Relaxed surfaces of Fe2Al5 (P63/mmc)

Miller indices refer to the conventional cell with roughly a = 7.6 Å, c = 7.7 Å. A slab's termination, or an adsorbate's site, needn't be the most stable one. Unless it was free, the lattice is the bulk crystal's, which may come from another functional.

A (0001) slab (40 Al and 16 Fe atoms, net moment 0.6 μB), relaxed in r2SCAN with the first 24 atoms held:
56
Lattice="7.5988 0 0 -3.7994 6.5808 0 0 0 29.344" pbc="T T F"
Al 2.258 1.304 11.372
Al 5.341 1.304 11.372
Al 3.799 3.974 11.372
Fe 0 1.59 12.922
Fe 3.799 2.194 12.922
Al -1.536 3.5 12.922
Al 1.536 3.5 12.922
Fe -2.423 5.786 12.922
Fe 2.423 5.786 12.922
Al 0 6.161 12.922
Al 2.258 1.304 14.471
Al 5.341 1.304 14.471
Al 3.799 3.974 14.471
Al 0 0 14.873
Al 0 2.607 15.274
Al -1.542 5.277 15.274
Al 1.542 5.277 15.274
Al 3.799 0.42 16.823
Fe 1.377 0.795 16.823
Fe 6.222 0.795 16.823
Al 2.263 3.08 16.823
Al 5.336 3.08 16.823
Fe 0 4.387 16.823
Fe 3.799 4.991 16.823
Al 0 0 7.08
Al 0 2.409 7.744
Al -1.713 5.376 7.744
Al 1.713 5.376 7.744
Al 3.799 0.536 8.94
Al 2.364 3.022 8.94
Al 5.235 3.022 8.94
Fe 0 4.387 8.897
Fe 1.401 0.809 9.077
Fe 6.197 0.809 9.077
Fe 3.799 4.963 9.077
Al 0 2.604 10.534
Al -1.544 5.279 10.534
Al 1.544 5.279 10.534
Al 0 0 10.962
Al 0 2.619 18.369
Al -1.531 5.271 18.369
Al 1.531 5.271 18.369
Al 0 0 18.72
Al 2.285 1.319 19.234
Al 5.314 1.319 19.234
Al 3.799 3.942 19.234
Fe 0 1.524 20.657
Fe -2.48 5.819 20.657
Fe 2.48 5.819 20.657
Al -1.453 3.548 20.87
Al 1.453 3.548 20.87
Al 0 6.065 20.87
Fe 3.799 2.194 20.982
Al 1.956 1.129 22.026
Al 5.643 1.129 22.026
Al 3.799 4.322 22.026

A (10-10) slab (40 Al and 16 Fe atoms), relaxed in r2SCAN:
56
Lattice="7.5988 0 0 0 7.8026 0 0 0 27.3015" pbc="T T F"
Al 0 3.856 7.005
Al 3.799 1.923 7.766
Fe 1.268 1.945 8.052
Fe 6.331 1.945 8.052
Al 2.327 4.334 8.188
Al 5.272 4.334 8.188
Al 2.308 7.393 8.22
Al 5.291 7.393 8.22
Fe 0 5.871 8.564
Fe 3.799 5.851 9.23
Al 0 0.302 9.57
Al 0 3.594 9.628
Al 2.327 1.952 10.225
Al 5.272 1.952 10.225
Al 1.549 5.862 10.517
Al 6.05 5.862 10.517
Al 3.799 4.332 11.059
Al 3.799 7.386 11.05
Fe 0 1.948 11.274
Fe 3.799 1.955 12.186
Al 1.505 0.406 12.343
Al 6.094 0.406 12.343
Al 1.502 3.495 12.341
Al 6.097 3.495 12.341
Fe 2.414 5.852 12.847
Fe 5.185 5.852 12.847
Al 0 5.847 13.237
Al 3.799 0.003 13.649
Al 3.799 3.894 13.653
Al 0 1.946 14.066
Fe 2.409 1.951 14.458
Fe 5.19 1.951 14.458
Al 1.504 4.302 14.959
Al 6.095 4.302 14.959
Al 1.502 7.401 14.961
Al 6.097 7.401 14.961
Fe 3.799 5.856 15.107
Fe 0 5.849 16.02
Al 3.799 0.435 16.242
Al 3.799 3.479 16.251
Al 1.549 1.96 16.786
Al 6.05 1.96 16.786
Al 2.329 5.853 17.074
Al 5.27 5.853 17.074
Al 0 4.204 17.73
Al 0 7.493 17.672
Fe 3.799 1.949 18.076
Fe 0 1.97 18.738
Al 2.326 0.432 19.115
Al 5.272 0.432 19.115
Al 2.308 3.493 19.082
Al 5.291 3.493 19.082
Fe 1.269 5.845 19.248
Fe 6.33 5.845 19.248
Al 3.799 5.825 19.534
Al 0 7.755 20.296

A (11-20) slab (60 Al and 24 Fe atoms), relaxed in r2SCAN:
84
Lattice="7.8026 0 0 0 13.1615 0 0 0 26.5842" pbc="T T F"
Fe 5.852 5.963 7.261
Fe 1.951 7.199 7.261
Al 0.341 5.241 7.848
Al 3.56 5.241 7.848
Al 4.243 7.921 7.845
Al 7.461 7.921 7.845
Al 5.852 3.706 8.211
Al 1.951 9.456 8.212
Al 0.418 2.683 9.335
Al 3.483 2.683 9.335
Al 4.319 10.478 9.336
Al 7.385 10.478 9.336
Al 0 0 9.38
Al 3.901 0 9.38
Fe 1.951 4.504 9.386
Fe 5.852 8.657 9.383
Fe 5.852 1.611 9.545
Fe 1.951 11.55 9.545
Al 5.852 6.15 9.632
Al 1.951 7.012 9.632
Fe 1.951 0.773 10.791
Fe 5.852 12.388 10.791
Al 5.852 3.542 11.073
Al 0.428 5.262 11.055
Al 3.473 5.262 11.055
Al 4.331 7.899 11.055
Al 7.373 7.899 11.055
Al 1.951 9.618 11.073
Al 4.28 1.322 11.703
Al 7.424 1.322 11.703
Al 1.951 3.078 11.668
Al 5.852 10.084 11.668
Al 0.379 11.84 11.703
Al 3.522 11.84 11.703
Fe 5.852 5.782 12.038
Fe 1.951 7.379 12.038
Al 1.951 0.359 13.292
Fe 5.852 2.188 13.292
Al 4.234 3.919 13.292
Al 7.47 3.919 13.292
Fe 1.951 4.965 13.292
Al -0.001 6.581 13.292
Al 3.902 6.581 13.292
Fe 5.852 8.198 13.292
Al 0.332 9.242 13.292
Al 3.57 9.242 13.292
Fe 1.951 10.972 13.292
Al 5.852 12.802 13.292
Fe 5.852 5.782 14.547
Fe 1.951 7.379 14.546
Al 4.28 1.322 14.881
Al 7.424 1.322 14.881
Al 1.951 3.078 14.916
Al 5.852 10.084 14.916
Al 0.379 11.84 14.881
Al 3.522 11.84 14.881
Al 5.852 3.542 15.511
Al 0.428 5.262 15.529
Al 3.473 5.262 15.529
Al 4.331 7.899 15.53
Al 7.373 7.899 15.53
Al 1.951 9.618 15.511
Fe 1.951 0.773 15.794
Fe 5.852 12.388 15.793
Fe 5.852 1.611 17.039
Al 5.852 6.15 16.952
Al 1.951 7.012 16.952
Fe 1.951 11.55 17.039
Al 0 0 17.205
Al 3.901 0 17.205
Al 0.418 2.683 17.249
Al 3.483 2.683 17.249
Fe 1.951 4.504 17.198
Fe 5.852 8.657 17.201
Al 4.319 10.478 17.249
Al 7.385 10.478 17.249
Al 5.852 3.706 18.373
Al 1.951 9.456 18.372
Al 0.341 5.241 18.736
Al 3.56 5.241 18.736
Al 4.243 7.921 18.739
Al 7.461 7.921 18.739
Fe 5.852 5.963 19.323
Fe 1.951 7.199 19.324

A (10-11) slab (60 Al and 24 Fe atoms, net moment 1.1 μB), relaxed in r2SCAN with the first 33 atoms held:
84
Lattice="7.5988 0 0 3.7994 10.2072 0 0 0 28.9678" pbc="T T F"
Fe 6.222 6.943 11.45
Fe 8.975 6.943 11.45
Al 7.599 4.59 11.837
Al 7.599 8.947 12.1
Al 3.799 3.096 12.364
Fe 2.423 0.743 12.75
Fe 5.176 0.743 12.75
Al 7.599 0.501 13.037
Al 2.263 5.47 13.198
Al 5.336 5.47 13.198
Al 5.341 8.413 13.356
Al 9.857 8.413 13.356
Al 7.599 6.959 13.835
Al 1.542 2.869 13.878
Al 6.057 2.869 13.878
Fe 7.599 4.627 14.196
Al 3.799 1.722 14.616
Fe 7.599 9.413 14.573
Fe 3.799 4.238 14.658
Fe 3.799 9.024 15.035
Al 1.542 0.575 15.354
Al 6.057 0.575 15.354
Al 3.799 6.691 15.397
Al 6.057 5.238 15.876
Al 9.14 5.238 15.876
Al 6.063 8.181 16.034
Al 9.135 8.181 16.034
Al 7.599 2.942 16.194
Fe 2.423 2.7 16.481
Fe 5.176 2.7 16.481
Al 3.799 0.347 16.867
Al 3.799 4.704 17.131
Al 3.799 9.06 17.395
Al 7.599 2.985 6.863
Al 7.599 7.089 7.255
Fe 6.362 4.887 7.814
Fe 8.836 4.887 7.814
Al 3.799 4.744 7.988
Al 2.219 2.458 8.208
Al 5.38 2.458 8.208
Al 6.02 9.792 8.208
Al 9.178 9.792 8.208
Al 5.308 7.098 8.667
Al 9.89 7.098 8.667
Al 7.599 1.013 8.829
Fe 3.799 8.886 9.106
Fe 7.599 3.474 9.512
Fe 7.599 8.481 9.614
Al 7.599 6.02 9.653
Fe 3.799 3.065 9.933
Al 2.28 4.84 10.328
Al 5.318 4.84 10.328
Al 3.799 0.734 10.357
Al 5.322 9.483 10.853
Al 9.876 9.483 10.853
Al 1.563 2.219 10.981
Al 6.036 2.219 10.981
Al 3.799 7.197 11.097
Fe 5.189 6.698 17.777
Fe 10.008 6.698 17.777
Al 7.599 6.456 18.142
Al 1.55 1.224 18.231
Al 6.049 1.224 18.231
Al 6.077 4.174 18.388
Al 9.121 4.174 18.388
Al 3.799 2.731 18.945
Al 6.085 8.816 18.913
Al 9.112 8.816 18.913
Fe 3.799 0.401 19.211
Fe 3.799 5.175 19.65
Al 3.799 7.64 19.588
Fe 7.599 0.012 19.75
Fe 7.599 4.775 20.138
Al 7.599 2.427 20.336
Al 6.123 6.589 20.617
Al 9.075 6.589 20.617
Al 2.201 0.994 20.955
Al 5.397 0.994 20.955
Al 2.192 3.855 21.045
Al 5.407 3.855 21.045
Al 7.599 9.003 21.284
Fe 5.039 8.819 21.395
Fe 10.158 8.819 21.395
Al 3.799 6.592 21.986

A (0001) slab (80 Al and 32 Fe atoms), relaxed in r2SCAN:
112
Lattice="7.5988 0 0 0 13.1615 0 0 0 29.7452" pbc="T T F"
Al 0 -0.001 7.182
Al 3.799 8.533 7.507
Al 0 2.472 7.754
Al 1.85 5.585 7.756
Al 5.749 5.585 7.756
Al 2.187 11.953 7.766
Al 5.411 11.953 7.766
Al 3.799 0.698 8.837
Fe 0 4.544 8.825
Al 1.44 9.563 8.811
Al 6.159 9.563 8.811
Fe 3.799 10.552 8.757
Al 2.341 3.146 8.889
Al 5.258 3.146 8.889
Fe 1.453 0.857 9.001
Fe 6.146 0.857 9.001
Al 0 7.141 9.019
Fe 0 11.494 8.978
Fe 3.799 5.143 9.154
Fe 2.52 7.398 9.185
Fe 5.079 7.398 9.185
Al 0 2.622 10.438
Al 2.299 11.82 10.386
Al 5.3 11.82 10.386
Al 1.519 5.296 10.591
Al 6.08 5.296 10.591
Al 3.799 9.165 10.649
Al 0 13.151 10.77
Al 3.799 6.576 11.208
Al 0 10.545 11.215
Al 2.286 1.274 11.28
Al 5.313 1.274 11.28
Al 3.799 3.987 11.495
Al 1.556 7.889 11.535
Al 6.042 7.889 11.535
Fe 0 1.463 12.889
Fe 3.799 2.05 12.903
Al 1.529 3.433 12.91
Al 6.069 3.433 12.91
Al 0 6.153 12.927
Fe 3.799 8.272 12.947
Fe 0 9.011 12.92
Al 2.264 10.127 12.918
Al 5.335 10.127 12.918
Fe 1.3 12.384 12.887
Fe 6.298 12.384 12.887
Al 3.799 12.688 12.888
Fe 2.344 5.711 12.954
Fe 5.254 5.711 12.954
Al 3.799 3.984 14.35
Al 1.557 7.89 14.339
Al 6.042 7.89 14.339
Al 2.282 1.284 14.513
Al 5.317 1.284 14.513
Al 0 10.564 14.572
Al 3.799 6.58 14.741
Al 0 -0.001 15.005
Al 1.518 5.296 15.233
Al 6.081 5.296 15.233
Al 3.799 9.178 15.174
Al 0 2.596 15.397
Al 2.243 11.852 15.407
Al 5.356 11.852 15.407
Al 3.799 0.427 16.819
Fe 1.455 0.869 16.792
Fe 6.144 0.869 16.792
Al 2.27 3.147 16.836
Al 5.329 3.147 16.836
Fe 0 4.53 16.843
Al 1.536 9.614 16.828
Al 6.063 9.614 16.828
Fe 3.799 10.73 16.826
Fe 0 11.469 16.799
Fe 3.799 5.116 16.857
Al 0 7.053 16.858
Fe 2.499 7.357 16.859
Fe 5.1 7.357 16.859
Al 2.243 11.852 18.211
Al 5.356 11.852 18.211
Al 0 2.592 18.251
Al 0 0.004 18.538
Al 1.514 5.306 18.466
Al 6.085 5.306 18.466
Al 3.799 9.196 18.531
Al 3.799 6.59 18.976
Al 0 10.576 19.097
Al 2.281 1.284 19.155
Al 5.318 1.284 19.155
Al 3.799 3.958 19.308
Al 1.5 7.921 19.36
Al 6.099 7.921 19.36
Fe 0 1.436 20.591
Fe 1.28 12.343 20.561
Fe 6.319 12.343 20.561
Fe 2.346 5.723 20.745
Fe 5.253 5.723 20.745
Al 3.799 12.6 20.727
Fe 3.799 8.247 20.768
Fe 3.799 2.036 20.921
Al 1.459 3.434 20.857
Al 6.14 3.434 20.857
Al 0 5.882 20.909
Al 2.359 10.178 20.935
Al 5.24 10.178 20.935
Fe 0 9.189 20.989
Al 1.95 0.994 21.99
Al 5.649 0.994 21.99
Al 3.799 4.108 21.992
Al 1.612 7.788 21.98
Al 5.987 7.788 21.98
Al 0 11.208 22.239
Al 3.799 6.58 22.564
